Relaxed surfaces of Y2AgSe (Cmcm)

Miller indices refer to the conventional cell with roughly a = 4.1 Å, b = 23.3 Å, c = 4.2 Å. A slab's termination, or an adsorbate's site, needn't be the most stable one. Unless it was free, the lattice is the bulk crystal's, which may come from another functional.

A (010) slab (2 Ag, 2 Se and 4 Y atoms), relaxed in RPBE:
8
Lattice="4.1065 0 0 0 4.2259 0 0 0 24.4131" pbc="T T F"
Se 0 1.056 7.494
Y 2.053 3.169 8.067
Y 0 1.056 10.511
Ag 2.053 3.169 11.202
Ag 2.053 1.056 13.211
Y 0 3.169 13.902
Y 2.053 1.056 16.346
Se 0 3.169 16.919

A (010) slab with H added as an adsorbate (4 Ag, 1 H, 4 Se and 8 Y atoms), relaxed in RPBE with the first 10 atoms held:
17
Lattice="4.1065 4.2259 0 -4.1065 4.2259 0 0 0 24.4131" pbc="T T F"
Se 0 1.056 6.244
Se 0 5.282 6.244
Y -2.053 3.169 6.817
Y 2.053 3.169 6.817
Y 0 1.056 9.261
Y 0 5.282 9.261
Ag -2.053 3.169 9.952
Ag 2.053 3.169 9.952
Ag -2.053 5.282 11.961
Ag 2.053 5.282 11.961
Y 0 3.162 12.644
Y 0 7.402 12.644
Y -2.381 5.282 15.328
Y 2.381 5.282 15.328
Se 0 3.513 15.482
Se 0 7.051 15.482
H 0 1.056 16.634

A (010) slab with H added as an adsorbate (4 Ag, 1 H, 4 Se and 8 Y atoms), relaxed in RPBE with the first 10 atoms held:
17
Lattice="4.1065 4.2259 0 -4.1065 4.2259 0 0 0 24.4131" pbc="T T F"
Se 0 1.056 6.244
Se 0 5.282 6.244
Y -2.053 3.169 6.817
Y 2.053 3.169 6.817
Y 0 1.056 9.261
Y 0 5.282 9.261
Ag -2.053 3.169 9.952
Ag 2.053 3.169 9.952
Ag -2.053 5.282 11.961
Ag 2.053 5.282 11.961
Y 0 3.169 12.625
Y 0 7.396 12.625
Y -2.054 5.282 15.177
Y 2.053 5.282 15.464
Se 0 3.171 15.555
Se 0 7.393 15.555
H 2.081 5.282 17.445

A (010) slab with S added as an adsorbate (4 Ag, 1 S, 4 Se and 8 Y atoms), relaxed in RPBE with the first 10 atoms held:
17
Lattice="4.1065 4.2259 0 -4.1065 4.2259 0 0 0 24.4131" pbc="T T F"
Se 0 1.056 6.244
Se 0 5.282 6.244
Y -2.053 3.169 6.817
Y 2.053 3.169 6.817
Y 0 1.056 9.261
Y 0 5.282 9.261
Ag -2.053 3.169 9.952
Ag 2.053 3.169 9.952
Ag -2.053 5.282 11.961
Ag 2.053 5.282 11.961
Y 0 3.171 12.674
Y 0 7.393 12.674
Se 0 3.463 15.437
Se 0 7.102 15.437
Y -2.358 5.282 15.855
Y 2.358 5.282 15.855
S 0 1.056 17.75

A (010) slab (4 Ag, 4 Se and 8 Y atoms), relaxed in RPBE with the first 10 atoms held:
16
Lattice="4.1065 4.2259 0 -4.1065 4.2259 0 0 0 24.4131" pbc="T T F"
Se 0 1.056 6.244
Se 0 5.282 6.244
Y -2.053 3.169 6.817
Y 2.053 3.169 6.817
Y 0 1.056 9.261
Y 0 5.282 9.261
Ag -2.053 3.169 9.952
Ag 2.053 3.169 9.952
Ag -2.053 5.282 11.961
Ag 2.053 5.282 11.961
Y 0 3.171 12.654
Y 0 7.394 12.654
Y -2.052 5.282 15.094
Y 2.052 5.282 15.094
Se 0 3.169 15.666
Se 0 7.396 15.666

A (111) slab (8 Ag, 8 Se and 16 Y atoms), relaxed in r2SCAN:
32
Lattice="5.8096 0 0 1.4182 11.7179 0 0 0 25.1411" pbc="T T F"
Ag 0.528 1.242 7.619
Se 3.56 4.752 7.924
Y 3.467 1.91 7.975
Y 0.651 4.515 8.29
Se 6.476 7.377 8.268
Y 3.57 7.532 8.644
Ag 3.52 10.821 8.674
Y 6.423 10.16 8.914
Y 0.608 1.565 10.463
Ag 3.492 0.864 10.656
Y 3.606 4.118 10.896
Se 0.711 4.395 11.054
Y 6.533 7.272 11.295
Se 3.633 6.977 11.361
Y 3.556 9.873 11.51
Ag 6.448 10.462 11.854
Ag 0.917 0.536 13.287
Y 3.808 1.126 13.631
Y 0.832 3.726 13.846
Se 3.731 4.022 13.78
Se 0.844 6.604 14.087
Y 3.759 6.881 14.245
Ag 3.872 10.134 14.486
Y 6.756 9.433 14.678
Y 0.941 0.838 16.227
Ag 3.844 0.178 16.467
Y 3.795 3.466 16.497
Se 0.888 3.622 16.873
Y 0.904 6.483 16.851
Se 3.805 6.246 17.217
Y 3.898 9.089 17.166
Ag 6.837 9.756 17.522

A (010) slab (2 Ag, 2 Se and 4 Y atoms), relaxed in r2SCAN:
8
Lattice="4.0594 0 0 0 4.156 0 0 0 24.3068" pbc="T T F"
Se 0 1.039 7.525
Y 2.03 3.117 8.064
Y 0 1.039 10.511
Ag 2.03 3.117 11.159
Ag 2.03 1.039 13.148
Y 0 3.117 13.795
Y 2.03 1.039 16.243
Se 0 3.117 16.782

A (112) slab (12 Ag, 12 Se and 24 Y atoms), relaxed in r2SCAN:
48
Lattice="9.1207 0 0 1.8067 11.6643 0 0 0 26.207" pbc="T T F"
Ag 1.156 1.328 7.661
Se 1.458 7.274 8.083
Y 1.522 4.439 8.223
Y 10.506 10.088 8.508
Se 4.243 4.543 8.736
Y 3.951 1.686 8.778
Ag 4.109 10.717 9.182
Y 4.08 7.374 9.28
Ag 6.822 0.914 9.355
Y 6.81 4.234 9.95
Se 6.877 7.128 9.904
Y 6.787 9.972 10.273
Y 0.464 1.575 10.417
Se 9.571 4.422 10.761
Y 9.606 7.288 10.889
Ag 9.54 10.504 11.164
Ag 3.166 0.822 11.401
Y 3.224 4.073 11.564
Se 3.219 6.965 11.879
Y 3.254 9.87 11.927
Y 5.987 1.385 12.218
Se 5.961 4.251 12.607
Y 5.986 7.145 12.767
Ag 8.727 0.666 13.135
Ag 5.988 10.411 13.072
Y 8.729 3.933 13.44
Se 8.754 6.826 13.6
Y 8.729 9.693 13.989
Y 2.34 1.207 14.28
Se 2.375 4.113 14.328
Y 2.37 7.004 14.644
Ag 2.429 10.255 14.806
Ag 5.175 0.574 15.043
Y 5.109 3.79 15.318
Se 5.144 6.656 15.446
Y 5.13 9.503 15.79
Y 7.928 1.106 15.934
Se 7.838 3.95 16.303
Y 7.905 6.844 16.257
Y 1.514 3.704 16.927
Ag 7.894 10.164 16.852
Ag 1.485 0.361 17.025
Y 1.644 9.392 17.429
Se 1.352 6.534 17.471
Y 4.209 0.99 17.699
Y 4.073 6.638 17.984
Se 4.136 3.804 18.124
Ag 4.439 9.749 18.546

A (131) slab (8 Ag, 8 Se and 16 Y atoms), relaxed in r2SCAN:
32
Lattice="5.8096 0 0 -1.5549 12.4168 0 0 0 25.2583" pbc="T T F"
Se 3.531 8.581 7.477
Y 0.626 8.846 7.938
Ag 0.53 1.677 8.253
Y 3.461 2.241 8.693
Y 3.472 11.099 8.803
Ag 0.573 11.812 8.764
Se 3.568 4.968 9.309
Y 0.659 4.65 9.622
Se 0.669 7.399 10.341
Y 3.569 7.715 10.323
Ag 3.521 0.623 11.063
Y 0.632 1.343 11.103
Y 0.604 10.174 11.256
Ag 3.497 10.71 11.704
Y 3.617 3.71 12.075
Se 0.722 3.942 12.328
Se 3.67 6.437 12.93
Y 0.775 6.669 13.183
Ag -0.661 12.086 13.554
Y 3.788 0.205 14.003
Y 3.759 9.036 14.156
Ag 0.871 9.756 14.195
Y 0.822 2.664 14.936
Se 3.722 2.98 14.917
Y 3.732 5.729 15.637
Se 0.823 5.411 15.95
Ag 2.264 10.984 16.495
Y -0.636 11.697 16.455
Y 0.93 8.139 16.565
Ag 3.861 8.702 17.006
Y 3.766 1.533 17.32
Se 0.86 1.799 17.782

A (201) slab (12 Ag, 12 Se and 24 Y atoms), relaxed in r2SCAN:
48
Lattice="9.2504 0 0 -4.6252 11.6276 0 0 0 25.331" pbc="T T F"
Se -0.886 4.552 7.565
Ag -0.949 10.525 7.661
Y 8.454 1.757 7.884
Y -0.776 7.362 7.942
Ag 1.981 1.019 8.424
Se 1.931 7.188 8.441
Y 1.753 4.345 8.754
Y 1.773 10.025 8.837
Ag 4.672 10.643 9.291
Se 4.574 4.509 9.357
Y 4.607 1.672 9.549
Y 4.508 7.375 9.658
Y 7.33 4.272 10.336
Y -1.859 10 10.343
Ag 7.322 0.963 10.382
Se -1.952 7.134 10.431
Y 0.889 1.648 11.106
Y 0.854 7.407 11.282
Se 0.823 4.518 11.351
Ag 0.827 10.667 11.49
Y 3.658 10.032 12.132
Ag 3.558 1.004 12.218
Y 3.603 4.254 12.198
Se 3.597 7.145 12.289
Se 6.373 4.482 13.043
Y -2.884 7.373 13.133
Ag -2.839 10.623 13.113
Y 6.312 1.595 13.199
Ag -0.108 0.961 13.841
Y -0.135 4.22 14.049
Se -0.104 7.109 13.98
Y -0.17 9.98 14.225
Se 2.671 4.493 14.9
Ag 2.648 10.665 14.949
Y 2.578 1.627 14.988
Y 2.639 7.356 14.995
Y 5.462 4.253 15.673
Y -3.888 9.956 15.782
Ag 5.297 0.985 16.04
Se 5.396 7.119 15.974
Y 8.196 1.602 16.494
Y -1.034 7.283 16.577
Se -1.212 4.44 16.89
Ag -1.262 10.609 16.907
Y 1.495 4.265 17.389
Y 1.516 9.87 17.447
Ag 1.668 1.103 17.67
Se 1.605 7.075 17.766

A (112) slab (12 Ag, 12 Se and 24 Y atoms), relaxed in r2SCAN:
48
Lattice="9.1207 0 0 1.8067 11.6643 0 0 0 26.1056" pbc="T T F"
Se 2.287 4.897 7.837
Y 2.134 2.07 7.942
Ag 2.107 10.959 8.335
Y 2.351 7.693 8.416
Ag 4.841 1.287 8.467
Se 5.085 7.459 8.902
Y 4.903 4.597 9.008
Y 4.849 10.295 9.331
Y 7.619 1.832 9.476
Se 7.711 4.692 9.628
Ag 7.753 10.785 9.963
Y 7.69 7.534 10.123
Ag 1.174 1.158 10.44
Y 1.313 4.411 10.608
Se 1.318 7.258 10.93
Y 10.425 10.122 11.084
Y 4.08 1.701 11.203
Se 4.063 4.565 11.637
Y 4.086 7.464 11.762
Ag 6.836 0.96 12.14
Ag 4.024 10.701 12.112
Y 6.845 4.229 12.454
Se 6.828 7.118 12.745
Y 6.896 10.021 12.793
Y 0.418 1.497 13.313
Se 9.607 4.399 13.36
Y 9.589 7.289 13.651
Ag 3.29 0.816 13.993
Ag 9.598 10.557 13.966
Y 3.228 4.053 14.343
Se 3.251 6.952 14.469
Y 3.234 9.817 14.903
Y 6.01 1.396 15.022
Se 5.996 4.26 15.176
Y 6 7.107 15.498
Ag 6.14 10.36 15.666
Y 8.744 3.984 15.983
Ag 8.681 0.733 16.142
Se 8.724 6.826 16.478
Y 8.816 9.686 16.63
Y 2.465 1.223 16.774
Y 2.411 6.92 17.097
Se 2.229 4.059 17.204
Ag 2.473 10.231 17.639
Y 4.963 3.825 17.689
Ag 5.207 0.559 17.771
Y 5.18 9.448 18.164
Se 5.027 6.621 18.269

A (311) slab (18 Ag, 18 Se and 36 Y atoms), relaxed in r2SCAN:
72
Lattice="12.5137 0 0 -4.7993 12.2024 0 0 0 26.1108" pbc="T T F"
Se 3.067 4.494 7.743
Ag -2.256 8.863 7.835
Y 0.411 3.614 7.926
Ag 8.598 6.458 7.939
Se 3.138 11.477 7.929
Y 5.646 5.516 8.235
Y 0.499 10.446 8.178
Y 10.533 0.376 8.368
Ag -1.237 5.934 8.719
Se 4.443 0.724 9.024
Y -2.965 11.713 9.137
Ag 10.169 3.163 9.221
Se 4.57 7.853 9.195
Y 1.94 6.684 9.291
Y 7.156 1.639 9.39
Y 7.33 8.66 9.523
Ag 0.187 1.799 10.07
Y 3.201 3.018 10.35
Se 5.911 4.018 10.531
Y -1.518 8.226 10.505
Se 1.167 9.194 10.523
Y 8.537 5.207 10.563
Y 3.816 10.278 10.581
Ag 6.846 11.365 10.705
Y -0.245 4.544 11.352
Se 2.485 5.491 11.745
Ag -3.2 10.298 11.684
Y -0.168 11.527 11.703
Y 9.984 1.483 11.803
Y 5.179 6.547 11.84
Se 7.316 0.361 11.859
Ag 8.244 7.683 12.173
Y 1.149 0.802 12.779
Se 3.812 1.82 12.964
Ag -1.734 6.587 12.957
Y 1.28 7.807 13.026
Y 6.498 2.875 13.085
Se 3.966 8.862 13.147
Ag 9.512 4.095 13.154
Y 6.628 9.88 13.331
Ag -0.466 2.999 13.938
Y 2.599 4.135 14.271
Y -2.206 9.199 14.308
Se 0.461 10.32 14.252
Ag 10.978 0.384 14.426
Se 5.293 5.191 14.366
Y 3.146 11.357 14.408
Y 8.023 6.138 14.759
Ag -3.868 11.519 15.406
Y 3.962 0.404 15.53
Y -0.76 5.475 15.548
Se 6.611 1.488 15.588
Y 9.296 2.456 15.606
Se 1.867 6.664 15.58
Y 4.577 7.663 15.761
Ag 7.591 8.882 16.041
Y 0.448 2.022 16.588
Y 0.622 9.043 16.721
Y 5.838 3.998 16.82
Se 3.208 2.829 16.916
Ag -2.391 7.519 16.89
Y 5.943 11.171 16.974
Se 3.335 9.958 17.087
Ag 9.015 4.748 17.392
Y -2.755 10.306 17.743
Y 7.279 0.236 17.933
Y 2.132 5.166 17.876
Ag -0.82 4.224 18.171
Y 7.367 7.068 18.185
Se -0.159 11.407 18.182
Ag 10.034 1.818 18.276
Se 4.711 6.188 18.368

A (113) slab (16 Ag, 16 Se and 32 Y atoms), relaxed in r2SCAN:
64
Lattice="11.8034 0 0 -2.0941 12.6963 0 0 0 25.0066" pbc="T T F"
Ag -0.573 11.745 7.671
Se 3.744 5.435 7.804
Y 0.938 5.064 7.996
Se 5.338 12.213 7.958
Ag 9.719 6.63 8.151
Y 2.545 11.774 8.164
Y 10.212 0.072 8.332
Y 6.525 5.915 8.323
Ag 0.599 2.271 8.809
Y 0.133 9.016 8.88
Se 3.029 9.231 9.087
Se 6.688 3.311 9.229
Y 3.81 2.981 9.317
Ag 9.097 10.214 9.294
Y 9.482 3.969 9.462
Y 5.844 9.815 9.478
Ag -0.081 6.42 10.285
Y 3.143 6.683 10.438
Y -0.479 12.572 10.367
Se 4.434 0.431 10.535
Y 7.281 0.842 10.608
Se 5.969 7.196 10.678
Ag 10.427 1.518 10.793
Y 8.827 7.608 10.814
Y 0.874 3.727 11.46
Ag -0.772 9.821 11.512
Y 2.442 10.477 11.742
Se 3.711 4.181 11.843
Y 6.575 4.64 11.91
Y 8.151 11.413 11.919
Se 5.293 10.96 11.976
Ag 9.876 5.101 12.12
Ag 0.532 1.096 12.887
Se 3.02 7.934 13.031
Y 3.832 1.557 13.097
Y 0.162 7.48 13.087
Se 6.697 2.016 13.163
Y 5.871 8.416 13.264
Y 9.533 2.47 13.546
Ag 9.085 9.072 13.494
Ag -0.019 4.678 14.214
Y -0.514 11.285 14.193
Se 2.344 11.697 14.329
Y 3.127 5.355 14.399
Se 5.973 5.766 14.471
Y 8.792 6.321 14.639
Y 5.17 12.21 14.569
Ag 8.394 12.473 14.722
Y 0.926 2.228 15.545
Y 2.469 9.078 15.529
Y 6.597 3.216 15.69
Ag -0.784 8.679 15.712
Se 3.719 2.886 15.777
Se 5.285 9.662 15.92
Y 8.18 9.877 16.126
Ag 9.808 3.926 16.197
Y 3.882 0.281 16.684
Y 0.196 6.125 16.675
Y 5.768 7.119 16.842
Ag -1.406 12.264 16.856
Y 9.47 1.132 17.01
Se 2.975 6.68 17.049
Se 6.663 0.762 17.202
Ag 8.886 7.148 17.336

A (221) slab (12 Ag, 12 Se and 24 Y atoms), relaxed in r2SCAN with the first 18 atoms held:
48
Lattice="9.2504 0 0 0.8907 11.7698 0 0 0 26.2006" pbc="T T F"
Y 9.207 4.549 11.343
Ag 2.715 11.007 11.254
Ag 9.207 1.328 11.849
Y 2.715 7.786 11.759
Se 2.715 4.944 12.205
Y 5.473 10.516 12.254
Y 2.715 2.102 12.65
Se 5.473 7.674 12.699
Y 5.473 4.832 13.145
Ag 8.231 11.289 13.055
Y 8.231 8.069 13.561
Ag 5.473 1.611 13.65
Se 8.231 5.226 14.006
Y 1.738 10.799 14.055
Y 8.231 2.384 14.452
Se 1.738 7.957 14.501
Y 1.738 5.114 14.947
Ag 4.496 11.572 14.857
Ag 0.981 10.159 7.61
Ag 7.506 0.372 8.254
Y 1.094 7.17 8.455
Se 0.993 4.354 8.556
Y 3.677 9.935 8.836
Se 3.807 7.091 8.975
Y 0.942 1.579 9.146
Ag 6.476 10.608 9.474
Y 3.649 4.313 9.691
Ag 3.719 1.04 9.952
Y 6.408 7.465 10.104
Se 6.457 4.601 10.301
Y 9.291 10.214 10.406
Y 6.448 1.791 10.834
Se 9.175 7.387 10.941
Ag 1.69 1.799 15.407
Y 4.51 8.333 15.367
Se 4.524 5.493 15.738
Y 7.241 11.092 15.816
Y 4.348 2.68 16.272
Se 7.243 8.294 16.405
Y 7.281 5.427 16.607
Ag 9.029 0.085 16.777
Y 0.8 8.559 17.013
Ag 7.16 2.241 17.186
Y 3.401 11.237 17.466
Se 0.643 5.788 17.733
Y 0.782 2.946 17.812
Y 3.375 5.702 18.211
Se 3.459 8.511 18.161

A (133) slab (16 Ag, 16 Se and 32 Y atoms), relaxed in r2SCAN:
64
Lattice="12.8678 0 0 5.7628 11.7928 0 0 0 26.1645" pbc="T T F"
Y 5.483 4.745 8.043
Se 5.572 7.576 8.12
Ag 1.244 1.458 8.406
Ag 11.527 11.198 8.687
Y 7.814 1.862 8.787
Y 5.496 10.353 8.811
Se 8.144 4.7 8.906
Y 14.599 4.524 9.177
Se 14.474 7.334 9.416
Ag 10.627 0.996 9.532
Y 4.061 1.742 9.597
Y 8.023 7.484 9.631
Ag 8.223 10.826 9.716
Y 14.336 10.122 9.895
Y 10.525 4.214 10.421
Se 4.195 4.518 10.449
Se 10.668 7.094 10.633
Y 4.193 7.369 10.718
Ag 6.5 0.773 11.112
Y 13.217 1.449 11.124
Y 10.568 9.906 11.318
Ag 16.923 10.522 11.281
Y 6.779 4.025 11.516
Se 13.184 4.271 11.581
Se 6.763 6.888 12.043
Y 13.194 7.104 12.056
Ag 3.06 0.593 12.163
Y 9.336 1.189 12.237
Y 6.835 9.78 12.271
Ag 13.272 10.351 12.599
Y 2.9 3.808 12.85
Se 9.333 4.009 12.933
Se 15.824 6.69 13.231
Y 9.39 6.891 13.315
Ag 11.885 0.348 13.566
Y 5.454 0.919 13.893
Y 15.821 9.511 13.928
Ag 9.229 10.106 14.002
Y 11.963 3.596 14.109
Se 5.526 3.812 14.121
Se 11.973 6.429 14.584
Y 5.51 6.674 14.648
Y 1.721 0.793 14.847
Ag 8.234 0.178 14.883
Y 11.941 9.25 15.04
Ag 5.789 9.927 15.052
Y 8.096 3.331 15.447
Se 14.489 3.606 15.532
Se 8.094 6.182 15.715
Y 14.632 6.486 15.744
Y 10.821 0.577 16.27
Ag 9.829 11.666 16.449
Y 4.266 3.216 16.533
Y 8.228 8.957 16.567
Ag 14.53 9.703 16.633
Se 10.683 3.365 16.749
Y 10.558 6.176 16.988
Se 4.145 5.999 17.258
Y 6.793 0.347 17.353
Y 4.475 8.837 17.377
Ag 6.525 11.294 17.478
Ag 11.045 9.242 17.759
Se 6.717 3.124 18.044
Y 6.806 5.954 18.121
